Relaxed structures: Pm-3m YbPd(111) on R-3c Al2O3(0001)

1 cell of YbPd(111) on 1 of Al2O3(0001), with [1-10] along [1-210]; the film is strained by −0.9% and −0.9% in the plane and +1.1% along its normal. The learned potential PET-MAD placed the film on the substrate, for up to three pairs of terminations. DFT then relaxed up to 6 Å on each side of the interface, with the rest of the substrate held and the rest of the film rigid, and the same atoms of each slab alone.

The strained slab of Pm-3m YbPd(111) alone (6 Pd and 6 Yb atoms), relaxed in r2SCAN+rVV10:
12
Lattice="4.7491 0 0 -2.3745 4.1128 0 0 0 25.6" pbc="T T F"
Yb 2.382 1.37 7.441
Pd 0.005 2.743 8.614
Yb 0.004 0.002 9.575
Pd 2.379 1.372 10.516
Yb 0.006 2.742 11.604
Pd -2.363 4.109 12.588
Yb 2.39 1.365 13.632
Pd 0.016 2.735 14.669
Yb -2.357 4.105 15.63
Pd 2.391 1.363 16.822
Yb 0.022 2.734 18.035
Pd -2.352 4.107 18.325

The interface (16 Al, 24 O, 6 Pd and 6 Yb atoms), relaxed in r2SCAN+rVV10:
52
Lattice="4.7491 0 0 -2.3745 4.1128 0 0 0 43.2" pbc="T T F"
Al 0.001 2.742 7.312
O 3.249 0.062 7.505
O 0.804 1.268 7.505
O 3.071 2.781 7.505
Al 2.375 1.37 8.388
Al 0 0 8.651
O 1.637 0.089 9.652
O 3.853 1.371 9.653
O 1.634 2.649 9.651
Al 0 2.741 10.526
Al 2.374 1.371 10.983
O 0.727 1.482 11.829
O -1.454 2.742 11.829
O 0.727 4.001 11.829
Al 0 0 12.667
Al 0 2.742 13.15
O 1.454 0 13.988
O -0.727 1.26 13.988
O 1.647 2.853 13.988
Al 2.374 1.371 14.826
Al 0 0 15.308
O 3.102 0.111 16.146
O 0.92 1.371 16.146
O 3.102 2.631 16.146
Al 0 2.742 16.984
Al 2.374 1.371 17.467
O -0.727 1.482 18.305
O 1.454 2.742 18.305
O -0.727 4.001 18.305
Al 0 0 19.136
Al 0 2.742 19.629
O 3.285 0.007 20.472
O 0.738 1.264 20.472
O 3.1 2.842 20.472
Al 2.375 1.371 21.392
Al 0 0 21.739
O 1.61 0.094 22.627
O 3.862 1.348 22.626
O 1.651 2.671 22.627
Al 0 2.742 23.28
Yb 2.375 1.371 24.588
Pd -2.374 4.111 24.923
Pd 0 2.741 25.868
Yb 2.37 4.112 27.488
Pd 2.363 1.373 28.549
Yb -0.013 2.745 29.535
Pd 4.739 0.001 30.548
Yb 2.367 1.371 31.538
Pd -0.008 2.741 32.673
Yb 2.368 4.111 33.626
Pd 2.366 1.368 34.57
Yb -0.008 2.741 35.839

The strained slab of Pm-3m YbPd(111) alone (6 Pd and 6 Yb atoms), relaxed in r2SCAN+rVV10:
12
Lattice="4.7491 0 0 -2.3745 4.1128 0 0 0 25.6" pbc="T T F"
Pd 4.735 0.003 7.323
Yb 2.362 1.373 7.734
Pd -0.016 2.746 8.89
Yb 4.738 0 10.025
Pd 2.364 1.372 10.95
Yb -0.011 2.743 12.008
Pd 2.369 4.11 13.041
Yb 2.371 1.367 14.032
Pd -0.004 2.738 15.166
Yb 2.372 4.107 16.12
Pd 2.37 1.364 17.063
Yb -0.004 2.738 18.332
